Relaxed structures: amorphous SiO2/HfO2 with an oxide layer of 75% C and 25% Ge

Each slab has the added oxide between SiO2 below and HfO2 above. Learned potentials melted, quenched and relaxed it. DFT then relaxed only its middle, for up to 12 steps.

A slab (C6Ge2Hf24O112Si24), relaxed in r2SCAN:
168
Lattice="10.5 0 0 0 10.5 0 0 0 30" pbc="T T F"
O 4.412 6.795 5.219
O 7.144 5.593 5.32
O 6.762 8.245 5.358
O 9.366 8.758 5.367
O 1.712 7.989 5.549
O 7.743 0.365 5.552
Si 6.051 6.814 5.734
O 9.973 4.476 5.801
O 1.966 5.513 5.755
Si 2.872 6.86 5.939
Si 7.913 9.271 5.947
O 7.751 3.126 6.097
Si 8.308 4.665 6.123
O 5.55 1.588 6.228
Si 0.274 8.526 6.186
Si 7.18 1.645 6.428
Si 0.908 4.649 6.66
O 0.64 10.018 6.678
O 3.124 0.401 6.779
O 1.903 3.441 7.183
Si 4.538 0.977 7.346
O 5.881 6.712 7.345
O 10.245 7.582 7.386
O 8.402 5.485 7.521
O 3.268 7.054 7.517
Si 1.796 0.036 7.649
O 7.734 9.245 7.596
O 4.245 4.676 7.721
O 7.498 1.3 8.005
O 0.429 5.288 8.093
Si 4.544 6.226 8.103
Si 3.195 3.532 8.195
Si 9.655 6.299 8.171
O 5.365 10.351 8.196
O 4.045 2.17 8.304
O 1.057 1.199 8.543
Si 6.973 10.341 8.554
O 2.264 9.379 8.694
O 6.357 3.513 9.357
O 2.604 4.296 9.457
C 7.49 3.447 9.61
O 9.058 6.618 9.638
O 4.782 6.343 9.685
O 8.625 3.397 9.855
O 7.194 10.051 10.113
Si 1.302 1.359 10.247
Si 2.606 9.312 10.238
O 4.095 8.834 10.608
O 2.485 0.352 10.711
O 10.42 0.859 10.944
Si 2.595 4.143 11.03
O 1.531 8.384 11.035
O 1.827 2.684 11.084
O 6.871 5.583 11.114
Si 5.212 5.756 11.128
Si 8.292 6.446 11.066
O 4.182 4.483 11.476
O 7.906 7.935 11.547
Si 7.346 9.44 11.617
O 1.61 5.226 11.687
O 6.246 2.006 11.921
O 9.419 5.803 12.039
Si 4.51 8.479 12.142
O 4.902 6.91 12.232
O 5.883 9.373 12.396
O 8.47 10.322 12.406
Si 10.006 0.403 12.453
C 5.287 1.978 12.578
Si 0.399 5.637 12.687
Si 1.516 8.486 12.67
O 3.132 8.717 13.042
O 0.545 9.762 13.029
O 4.33 1.943 13.233
O 0.885 7.1 13.269
O 9.985 1.739 13.389
O 0.269 4.384 13.714
Si 0.144 2.893 14.335
O 1.639 2.232 14.628
O 6.952 1.039 14.742
C 7.741 0.271 15.064
O 8.543 9.966 15.371
C 2.425 2.509 15.671
O 9.819 3.005 15.713
O 6.991 4.77 15.809
O 3.126 1.415 16.003
O 8.899 5.882 16.14
O 2.496 3.58 16.217
O 3.905 7.159 16.363
C 7.947 4.995 16.485
O 10.476 8.339 16.646
Ge 9.603 7.009 17.321
O 0.355 0.96 17.415
C 3.695 6.635 17.372
O 8.246 1.008 17.503
O 5.565 1.054 17.456
Ge 3.87 1.195 17.61
Hf 9.533 2.525 17.587
Hf 9.613 9.885 17.625
O 8.197 4.36 17.67
O 8.242 8.042 17.882
O 3.487 6.107 18.4
O 3.071 10.341 18.443
O 10.315 6.259 18.709
O 3.185 2.358 18.804
Hf 6.75 1.02 19.078
O 0.409 2.781 19.123
O 5.741 9.63 19.246
O 0.412 9.7 19.189
Hf 1.585 0.99 19.334
O 5.756 2.901 19.276
O 6.176 6.267 19.3
O 8.278 2.517 19.598
Hf 7.053 4.402 19.601
Hf 7.064 8.137 19.589
O 8.288 10.05 19.616
O 3.474 7.949 20.609
Hf 4.274 2.747 20.677
O 3.482 4.556 20.738
O 8.707 4.784 20.657
Hf 10.184 6.26 20.698
O 8.688 7.74 20.711
Hf 4.335 9.72 20.737
Hf 9.87 3.022 20.803
Hf 4.508 6.245 20.758
Hf 9.84 9.492 20.838
O 3.083 0.914 20.907
O 0.277 1.014 21.109
O 5.789 1.008 21.075
O 0.649 4.533 21.257
O 5.962 4.526 21.281
O 0.645 7.983 21.271
O 5.915 8.036 21.293
O 4.679 2.76 22.89
O 9.933 2.759 22.866
O 4.678 6.259 22.889
O 9.931 6.257 22.866
O 4.678 9.759 22.89
O 9.931 9.758 22.866
O 1.961 2.752 23.075
O 7.206 2.761 23.074
O 1.96 6.254 23.073
O 7.205 6.259 23.074
O 1.961 9.755 23.076
O 7.203 9.76 23.076
Hf 0.846 1.004 23.354
Hf 6.091 1.01 23.371
Hf 0.846 4.503 23.351
Hf 6.091 4.509 23.372
Hf 0.846 8.004 23.351
Hf 6.091 8.008 23.372
Hf 3.426 2.753 24.473
Hf 8.683 2.758 24.454
Hf 3.425 6.253 24.471
Hf 8.683 6.257 24.454
Hf 3.426 9.753 24.473
Hf 8.682 9.758 24.454
O 4.721 1.007 24.846
O 9.974 1.008 24.822
O 4.721 4.507 24.847
O 9.976 4.505 24.822
O 4.721 8.005 24.846
O 9.975 8.009 24.821
O 2.278 1.003 24.894
O 7.535 1.011 24.889
O 2.278 4.503 24.889
O 7.536 4.51 24.89
O 2.278 8.003 24.889
O 7.536 8.008 24.888

A slab (C6Ge2Hf24O112Si24), relaxed in r2SCAN:
168
Lattice="10.5 0 0 0 10.5 0 0 0 30" pbc="T T F"
O 4.008 6.889 5.228
O 0.987 2.714 5.365
O 1.86 5.415 5.354
O 1.375 8.033 5.411
O 0.278 0.039 5.558
O 5.607 4.732 5.598
O 6.736 7.254 5.612
Si 2.464 6.873 5.824
O 9.162 8.438 5.765
O 5.872 1.86 5.949
Si 5.41 6.345 5.922
Si 0.933 4.253 5.987
O 9.908 4.815 6.093
Si 0.179 8.973 6.064
Si 1.073 1.298 6.217
O 6.916 9.828 6.211
O 2.594 0.757 6.438
Si 6.163 3.413 6.415
O 7.766 3.491 6.434
Si 7.649 8.38 6.403
Si 6.219 0.589 6.946
Si 8.824 4.387 7.233
O 2.664 7.051 7.444
O 1.383 4.031 7.516
O 5.21 6.527 7.52
O 4.829 0.07 7.641
O 0.527 1.597 7.747
O 0.377 8.959 7.663
Si 3.307 0.58 7.893
O 5.564 3.476 7.916
O 8.032 5.595 7.913
O 7.77 8.082 8.013
O 7.292 1.156 8.058
Si 3.836 6.4 8.371
O 3.392 2.081 8.516
Si 0.557 3.048 8.495
O 9.531 3.603 8.473
O 3.46 4.846 8.494
Si 4.21 3.451 8.779
O 2.446 10.055 8.855
Si 7.971 6.794 8.99
Si 1.084 9.155 9.092
Si 7.451 1.087 9.653
O 4.166 7.069 9.809
O 1.354 7.681 9.767
O 1.252 3.171 9.938
O 9.344 6.858 9.857
O 6.76 6.529 10.037
O 6.894 10.092 10.009
O 10.471 9.799 10.111
O 8.918 1.483 10.297
O 4.478 3.514 10.331
O 6.476 2.079 10.482
Si 0.229 6.964 10.719
Si 5.394 6.854 10.865
O 0.695 5.487 11.203
Si 1.17 3.933 11.378
Si 6.707 9.555 11.532
O 5.716 8.264 11.649
Si 9.82 9.488 11.596
Si 4.307 4.071 11.8
O 4.944 5.595 11.839
Si 9.379 1.833 11.858
O 8.243 9.155 11.885
O 0.005 8.032 11.958
Si 6.423 1.95 12.104
O 10.475 3.035 12.083
O 2.668 3.966 12.094
O 6.149 0.341 12.41
O 10.031 0.416 12.39
O 7.969 2.235 12.62
O 5.289 3.015 12.654
O 2.982 7.487 13.133
C 2.42 8.408 13.567
O 1.879 9.352 13.979
O 1.41 2.502 14.786
O 0.979 6.41 14.995
O 4.143 3.957 15.608
C 1.414 2.861 15.876
O 3.703 0.908 16.019
O 9.037 1.792 16.119
C 0.528 6.318 16.101
O 9.746 5.649 16.182
C 4.995 3.594 16.287
O 3.74 9.163 16.39
C 3.16 10.419 16.436
C 9.242 0.769 16.623
O 5.886 3.245 16.966
O 1.379 3.255 16.98
O 1.958 10.385 16.97
O 9.486 10.254 17.138
O 1.02 6.706 17.223
O 5.906 7.232 17.197
Ge 5.284 8.841 17.182
O 6.332 10.208 17.329
Ge 9.141 5.366 17.783
O 7.492 5.126 18.402
O 9.889 4.101 18.775
O 9.571 6.631 18.943
O 2.476 8.549 18.938
Hf 1.49 10.379 18.949
O 2.537 1.708 18.966
O 7.672 1.723 19.006
O 5.022 8.758 19.026
O 5.212 1.648 19.152
O 5.055 5.057 19.165
Hf 6.3 6.835 19.209
O 7.49 8.556 19.204
Hf 6.324 3.359 19.342
O 2.018 5.113 19.252
Hf 1.185 7.055 19.287
Hf 6.587 10.465 19.326
O 0.072 1.358 19.447
Hf 1.256 3.215 19.415
O 0.105 8.989 19.659
Hf 8.982 1.803 20.534
Hf 8.937 8.373 20.542
Hf 3.837 1.607 20.595
Hf 3.649 5.147 20.631
Hf 9.138 5.152 20.613
Hf 3.753 8.623 20.603
O 7.834 3.562 20.726
O 2.61 10.38 20.723
O 8.302 10.393 20.749
O 7.758 6.597 20.788
O 2.668 3.318 20.905
O 2.619 6.93 20.858
O 5.136 6.943 20.963
O 5.267 10.355 21.045
O 5.201 3.336 21.066
O 10.463 3.406 21.082
O 10.474 6.763 21.11
O 4.084 1.604 22.718
O 9.334 1.607 22.706
O 4.084 5.103 22.718
O 9.338 5.109 22.703
O 4.08 8.611 22.718
O 9.334 8.618 22.703
O 1.366 1.608 22.909
O 6.612 1.605 22.912
O 1.366 5.106 22.905
O 6.612 5.108 22.904
O 1.363 8.61 22.911
O 6.61 8.608 22.905
Hf 0.251 3.356 23.188
Hf 5.499 3.356 23.198
Hf 0.253 6.857 23.187
Hf 5.497 6.857 23.198
Hf 0.249 10.36 23.191
Hf 5.495 10.357 23.201
Hf 2.835 1.605 24.303
Hf 8.089 1.606 24.294
Hf 2.835 5.103 24.302
Hf 8.088 5.108 24.288
Hf 2.834 8.607 24.304
Hf 8.087 8.608 24.29
O 1.687 3.357 24.725
O 4.132 3.353 24.674
O 6.943 3.361 24.719
O 9.383 3.359 24.659
O 1.69 6.854 24.719
O 4.133 6.856 24.674
O 6.944 6.859 24.718
O 9.385 6.86 24.656
O 1.688 10.358 24.725
O 4.131 10.356 24.679
O 6.942 10.355 24.723
O 9.383 10.36 24.666

A slab (C6Ge2Hf24O112Si24), relaxed in r2SCAN:
168
Lattice="10.5 0 0 0 10.5 0 0 0 30" pbc="T T F"
O 7.545 0.778 5.159
O 10.329 0.141 5.275
O 1.851 8.677 5.387
O 4.796 1.503 5.503
O 2.401 5.958 5.605
O 2.276 0.732 5.653
O 6.737 3.185 5.671
Si 8.825 0.057 5.887
Si 6.364 1.635 5.916
O 4.416 7.71 5.888
O 8.548 8.969 5.882
Si 2.773 7.508 6.04
Si 1.202 10.078 5.98
O 6.147 5.694 6.083
O 2.776 3.269 6.163
Si 3.366 1.736 6.27
O 0.393 4.509 6.619
Si 2.027 4.667 6.573
Si 6.69 4.343 6.783
O 9.346 6.672 6.823
Si 5.548 6.995 6.844
Si 8.456 7.984 7.148
O 8.212 4.478 7.326
O 8.913 0.657 7.419
Si 9.656 5.201 7.434
O 6.854 7.806 7.356
O 6.475 1.238 7.498
O 2.497 7.604 7.64
O 0.888 9.844 7.571
O 3.584 1.217 7.785
O 5.593 3.934 7.926
O 2.55 5.073 8.061
O 4.798 6.534 8.205
Si 7.773 1.135 8.482
O 9.142 8.653 8.453
Si 3.217 6.475 8.551
Si 0.05 9.358 8.873
O 10.115 5.268 8.982
O 8.245 2.534 9.157
Si 3.931 1.056 9.331
Si 5.307 3.685 9.504
O 5.133 2.08 9.73
O 7.414 0.202 9.756
O 0.846 8.265 9.783
O 10.272 0.076 9.927
O 4.382 10.09 9.902
O 2.558 1.423 10.123
O 3.946 4.252 10.149
O 3.078 6.809 10.088
O 6.613 4.309 10.256
Si 7.862 3.305 10.546
Si 10.374 5.021 10.556
O 1.371 4.448 10.819
O 7.435 7.644 10.833
O 9.185 4.047 11.093
Si 7.313 0.616 11.34
O 10.232 6.428 11.344
Si 0.57 7.805 11.322
Si 2.885 4.259 11.394
Si 4.586 9.805 11.512
Si 10.191 0.029 11.562
O 7.21 2.224 11.556
Si 2.414 1.369 11.743
Si 3.309 7.053 11.657
C 7.256 7.105 11.875
O 4.438 8.21 11.863
O 6.063 10.304 11.966
O 8.716 0.359 12.096
O 0.881 0.993 12.13
O 10.32 9.002 12.07
O 2.878 2.861 12.243
O 1.921 7.654 12.189
O 3.444 0.209 12.267
O 3.417 5.543 12.284
O 7.074 6.577 12.918
O 0.817 4.811 13.832
C 1.157 5.707 14.494
O 1.506 6.61 15.14
O 5.369 1.973 15.161
C 4.595 2.87 15.232
O 3.835 3.783 15.29
O 8.327 3.691 16.061
O 5.15 8.401 16.244
O 1.361 4.423 16.909
C 5.723 7.718 16.9
O 7.802 10.171 16.883
C 7.873 3.21 16.998
C 8.91 9.902 17.155
O 10.018 9.636 17.404
O 6.418 7.07 17.592
O 2.906 2.002 17.729
Ge 1.419 2.87 17.708
Ge 1.448 5.99 17.727
O 10.344 2.123 17.815
O 2.993 6.745 17.827
O 10.434 6.804 17.806
O 7.355 2.752 17.945
O 4.971 0.474 19.592
O 1.509 3.04 19.558
O 4.951 2.973 19.613
O 1.434 5.611 19.556
O 8.368 5.791 19.642
O 4.967 8.264 19.607
O 8.377 8.347 19.556
O 1.467 0.488 19.724
O 8.425 0.792 19.661
O 5.015 5.767 19.722
Hf 10.31 1.646 19.836
Hf 3.276 1.779 19.823
Hf 10.083 7.164 19.808
O 1.451 8.127 19.753
Hf 6.558 1.7 19.904
Hf 3.293 7.094 19.879
Hf 6.678 7.122 19.986
O 6.929 3.317 21.046
O 10.014 3.305 20.982
Hf 4.955 4.396 21.117
Hf 8.447 9.718 21.139
Hf 1.466 4.419 21.154
Hf 8.472 4.618 21.227
Hf 1.462 9.584 21.182
Hf 4.915 9.647 21.168
O 3.178 3.269 21.335
O 3.232 8.523 21.44
O 6.71 8.568 21.437
O 10.124 8.588 21.366
O 3.254 0.563 21.587
O 6.647 0.619 21.597
O 10.175 0.571 21.622
O 3.14 5.785 21.559
O 10.238 5.842 21.578
O 6.702 5.842 21.655
O 1.444 4.683 23.287
O 4.945 4.683 23.285
O 8.448 4.685 23.283
O 1.437 9.934 23.28
O 4.946 9.933 23.28
O 8.456 9.935 23.28
O 1.444 1.962 23.474
O 4.946 1.958 23.476
O 8.447 1.961 23.471
O 1.443 7.209 23.476
O 4.944 7.208 23.477
O 8.445 7.211 23.472
Hf 3.192 0.847 23.763
Hf 6.698 0.846 23.761
Hf 10.195 0.842 23.765
Hf 3.192 6.094 23.77
Hf 6.695 6.095 23.767
Hf 10.193 6.092 23.767
Hf 1.444 3.427 24.869
Hf 4.946 3.43 24.866
Hf 8.447 3.428 24.865
Hf 1.442 8.681 24.864
Hf 4.945 8.68 24.863
Hf 8.447 8.68 24.863
O 3.195 4.723 25.242
O 6.697 4.722 25.238
O 10.191 4.72 25.241
O 3.191 9.973 25.231
O 6.697 9.973 25.231
O 10.196 9.972 25.242
O 3.195 2.281 25.29
O 6.696 2.281 25.289
O 10.195 2.277 25.292
O 3.193 7.534 25.292
O 6.695 7.533 25.29
O 10.192 7.529 25.292

A slab (C6Ge2Hf24O112Si24), relaxed in r2SCAN:
168
Lattice="10.5 0 0 0 10.5 0 0 0 30" pbc="T T F"
O 3.939 5.173 5.242
O 6.318 6.711 5.219
O 8.316 8.392 5.397
O 9.181 1.003 5.539
O 1.421 1.264 5.473
O 1.202 4.577 5.537
O 3.978 0.631 5.673
O 8.992 4.563 5.735
O 10.44 6.802 5.745
O 5.67 9.144 5.705
O 0.269 9.429 5.673
O 6.534 1.057 5.897
Si 5.37 5.598 5.91
Si 6.825 8.054 5.98
Si 0.126 0.5 6.056
O 6.305 4.277 6.067
Si 2.709 4.539 6.129
Si 9.786 8.22 6.104
Si 10.389 5.257 6.218
Si 5.329 0.082 6.348
Si 2.78 1.459 6.342
O 3.137 3.019 6.426
Si 7.97 1.132 6.62
Si 7.769 4.099 6.725
O 8.038 2.604 7.255
O 4.993 6.322 7.311
O 2.613 5.385 7.514
O 7.034 8.044 7.609
O 0.086 0.824 7.668
O 9.595 8.329 7.719
O 8.042 10.459 7.732
O 2.591 0.856 7.843
O 10.423 5.112 7.852
O 5.168 0.045 7.971
O 7.86 4.992 8.075
Si 8.206 8.943 8.297
Si 3.793 6.082 8.354
Si 1.27 0.757 8.77
Si 9.235 4.966 8.944
O 3.44 7.45 9.081
O 4.353 4.905 9.268
O 1.513 9.793 9.471
Si 4.985 0.337 9.575
O 9.303 3.58 9.841
O 1.24 1.86 9.937
O 8.157 9.077 9.891
O 6.297 1.226 10.039
O 9.263 6.123 10.108
O 3.833 1.371 10.175
O 4.808 9.342 10.318
Si 3.977 7.931 10.533
O 9.814 0.599 10.787
Si 4.773 4.94 10.798
O 6.139 4.011 10.867
Si 1.368 9.202 10.975
Si 9.193 9.66 11.002
O 10.396 8.527 11.059
Si 6.347 2.389 11.195
O 4.688 6.565 11.198
Si 9.125 3.176 11.415
O 2.613 8.234 11.371
Si 0.871 1.414 11.498
Si 3.657 2.343 11.524
O 3.663 3.995 11.509
Si 8.79 6.065 11.663
O 7.822 2.279 11.806
O 7.35 6.88 11.828
O 1.338 10.403 12.061
O 10.411 2.573 12.165
O 8.8 4.573 12.195
O 2.311 2.017 12.282
O 5.132 2.035 12.257
O 8.385 9.573 12.442
O 9.502 6.887 12.972
Ge 8.052 7.978 13.021
O 4.352 9.695 13.546
C 4.178 0.179 14.142
O 7.298 1.31 14.507
C 7.179 2.471 14.547
O 0.09 4.859 14.479
O 7.428 7.998 14.642
O 7.031 3.62 14.652
O 4.017 1.122 14.825
O 0.919 1.494 14.917
C 10.061 5.767 14.935
O 2.5 7.246 15.437
C 1.559 2.074 15.669
O 9.615 6.575 15.686
C 2.484 8.305 15.88
Hf 8.154 8.037 16.424
O 2.454 9.382 16.353
O 5.87 9.847 16.395
O 9.027 9.816 16.354
O 2.188 2.662 16.471
C 5.976 0.44 16.746
O 8.885 2.34 16.843
O 6.062 1.533 17.147
Ge 9.454 0.742 17.19
O 6.704 7.186 17.409
O 0.548 0.608 18.038
O 9.046 7.497 18.308
O 6.434 4.349 18.468
O 1.167 4.441 18.51
O 3.625 4.366 18.539
O 8.931 4.462 18.524
O 1.15 7.803 18.46
O 3.617 7.866 18.536
O 3.339 0.851 18.57
Hf 7.765 2.776 18.593
O 8.469 0.746 18.721
Hf 2.339 2.73 18.803
Hf 7.582 6.049 18.797
Hf 2.252 9.519 18.777
Hf 2.287 6.126 18.958
O 5.883 9.666 19.658
O 6.043 2.353 19.841
Hf 5.013 4.32 19.954
Hf 10.253 4.359 20.031
Hf 10.122 7.862 19.977
Hf 4.933 7.968 20.033
Hf 9.992 0.702 20.078
Hf 4.823 0.785 20.051
O 0.816 2.466 20.061
O 6.049 6.261 20.099
O 0.868 9.66 20.176
O 0.846 6.131 20.35
O 8.8 2.664 20.42
O 3.551 2.662 20.475
O 3.566 6.071 20.508
O 8.81 6.124 20.515
O 3.469 9.557 20.507
O 8.912 9.499 20.569
O 9.968 0.834 22.149
O 9.968 4.344 22.146
O 9.97 7.841 22.148
O 4.718 0.835 22.151
O 4.718 4.34 22.15
O 4.719 7.841 22.15
O 2.191 0.844 22.344
O 7.44 0.845 22.344
O 2.191 4.344 22.345
O 7.44 4.344 22.343
O 2.191 7.843 22.343
O 7.442 7.842 22.344
Hf 3.305 2.594 22.637
Hf 8.554 2.595 22.633
Hf 3.306 6.095 22.634
Hf 8.556 6.094 22.631
Hf 3.307 9.593 22.633
Hf 8.557 9.594 22.631
Hf 0.72 0.841 23.733
Hf 5.971 0.841 23.735
Hf 0.72 4.343 23.733
Hf 5.971 4.343 23.735
Hf 0.72 7.842 23.733
Hf 5.972 7.842 23.734
O 4.678 2.593 24.108
O 9.928 2.595 24.102
O 4.678 6.097 24.106
O 9.927 6.095 24.105
O 4.678 9.594 24.106
O 9.927 9.593 24.105
O 1.868 2.593 24.161
O 7.119 2.595 24.16
O 1.868 6.093 24.158
O 7.12 6.091 24.159
O 1.868 9.593 24.157
O 7.119 9.592 24.157

A slab (C6Ge2Hf24O112Si24), relaxed in r2SCAN:
168
Lattice="10.5 0 0 0 10.5 0 0 0 30" pbc="T T F"
O 1.486 5.811 5.248
O 1.448 0.438 5.542
O 2.027 2.975 5.504
O 0.643 8.482 5.605
O 9.312 0.175 5.923
O 3.98 1.221 5.92
O 10.128 4.132 6.001
Si 1.259 4.335 5.962
O 6.756 0.891 6.085
Si 2.407 1.551 6.238
Si 1.515 7.2 6.157
O 5.111 9.277 6.166
Si 0.287 9.986 6.164
O 3.102 7.544 6.371
Si 5.26 0.381 6.49
Si 8.188 0.898 6.897
Si 4.492 8.036 7.049
O 8.543 2.497 7.224
O 7.865 5.227 7.178
O 5.612 6.841 7.245
Si 9.067 4.085 7.257
O 1.867 4.511 7.465
O 0.76 6.857 7.564
O 0.387 9.993 7.787
O 2.063 1.444 7.868
Si 6.961 6.324 8.043
O 5.217 0.581 8.091
O 8.077 10.421 8.242
Si 0.943 5.465 8.385
O 10.018 4.666 8.508
O 7.754 7.709 8.476
O 4.125 8.691 8.506
Si 0.948 0.635 8.789
Si 7.7 9.153 9.229
Si 4.861 9.972 9.199
O 6.745 5.37 9.403
O 10.116 1.372 9.492
O 1.866 5.693 9.67
O 6.192 9.245 9.761
O 1.837 10.289 9.834
O 8.443 3.255 10.216
O 4.597 0.642 10.354
Si 8.746 1.687 10.492
O 8.669 9.225 10.528
Si 7.236 4.338 10.584
O 7.138 1.154 10.708
O 5.938 3.348 10.968
Si 5.622 1.693 11.142
Si 1.586 6.388 11.091
O 10.452 6.407 11.129
O 2.268 7.876 11.105
Si 1.857 9.454 11.217
O 5.406 6.953 11.595
O 8.04 5.274 11.707
O 0.39 9.409 11.821
O 9.278 0.964 11.868
Si 9.354 9.831 11.872
O 2.845 10.316 12.125
O 2.214 5.409 12.237
Si 9.548 5.624 12.246
C 4.749 7.122 12.535
O 4.78 1.579 12.609
O 10.28 4.184 12.579
O 2.271 2.496 12.723
Si 3.208 1.148 12.985
Ge 1.475 4.034 13.073
O 8.874 9.159 13.272
O 9.754 6.678 13.501
O 4.083 7.3 13.47
O 7.27 3.263 13.717
Si 9.829 8.17 14.18
O 6.838 6.131 14.293
O 6.043 9.51 14.295
O 2.835 0.501 14.456
C 7.637 2.47 14.462
O 0.75 8.957 14.516
O 1.493 4.434 14.757
O 0.404 1.042 15.142
O 7.978 1.6 15.172
Si 1.488 10.335 15.178
C 6.803 6.268 15.445
C 6.184 9.756 15.411
O 9.115 7.812 15.616
O 9.574 3.64 15.825
Si 0.526 4.326 16.056
O 4.493 4.359 16.113
C 4.03 7.712 16.118
O 3.273 6.932 16.438
O 6.347 10.035 16.532
O 6.751 6.422 16.594
Hf 9.86 1.757 16.655
O 1.867 9.959 16.697
O 9.206 10.318 16.712
O 6.315 3.23 16.755
O 0.63 5.682 16.936
O 1.1 3.085 16.997
C 5.311 4.007 16.951
Ge 9.373 8.674 17.086
O 5.218 4.403 18.239
O 0.228 8.258 18.156
O 8.388 1.604 18.4
O 8.222 8.436 18.424
O 0.398 1.161 18.459
Hf 1.581 6.474 18.495
O 8.173 4.499 18.594
O 5.425 8.421 18.56
O 2.967 1.194 18.688
O 5.798 1.155 18.715
O 2.559 4.698 18.732
O 2.692 8.156 18.728
Hf 1.702 9.971 18.718
Hf 1.736 2.802 18.889
Hf 6.873 2.992 18.857
Hf 6.666 9.861 18.933
O 0.134 6.341 19.874
O 0.102 3.133 20.022
Hf 9.501 1.24 20.067
Hf 4.159 4.692 20.105
Hf 9.249 4.771 20.146
Hf 4.211 8.208 20.125
Hf 9.441 8.164 20.098
Hf 4.356 1.212 20.193
O 0.134 9.879 20.182
O 5.18 6.41 20.329
O 5.416 3.059 20.353
O 5.421 9.937 20.549
O 8.108 10.003 20.494
O 2.901 2.931 20.622
O 8.114 2.893 20.637
O 2.867 6.439 20.609
O 8.213 6.539 20.647
O 2.891 9.974 20.555
O 4.028 1.211 22.263
O 9.275 1.221 22.251
O 4.032 4.714 22.26
O 9.277 4.718 22.254
O 4.032 8.206 22.266
O 9.279 8.215 22.255
O 1.501 1.206 22.447
O 1.502 4.706 22.448
O 6.747 1.221 22.454
O 6.75 4.723 22.459
O 1.506 8.205 22.454
O 6.75 8.218 22.458
Hf 2.618 2.958 22.74
Hf 7.863 2.971 22.739
Hf 2.62 6.454 22.744
Hf 7.865 6.47 22.744
Hf 2.618 9.957 22.745
Hf 7.863 9.97 22.738
Hf 0.028 1.209 23.835
Hf 5.279 1.216 23.848
Hf 0.029 4.707 23.838
Hf 0.03 8.207 23.839
Hf 5.279 4.716 23.85
Hf 5.281 8.214 23.852
O 3.985 2.966 24.217
O 9.236 2.966 24.211
O 3.982 6.458 24.225
O 9.233 6.464 24.217
O 3.982 9.963 24.224
O 9.232 9.97 24.209
O 1.177 2.955 24.261
O 6.428 2.967 24.27
O 1.174 6.454 24.262
O 6.427 6.47 24.276
O 1.173 9.956 24.262
O 6.425 9.967 24.267
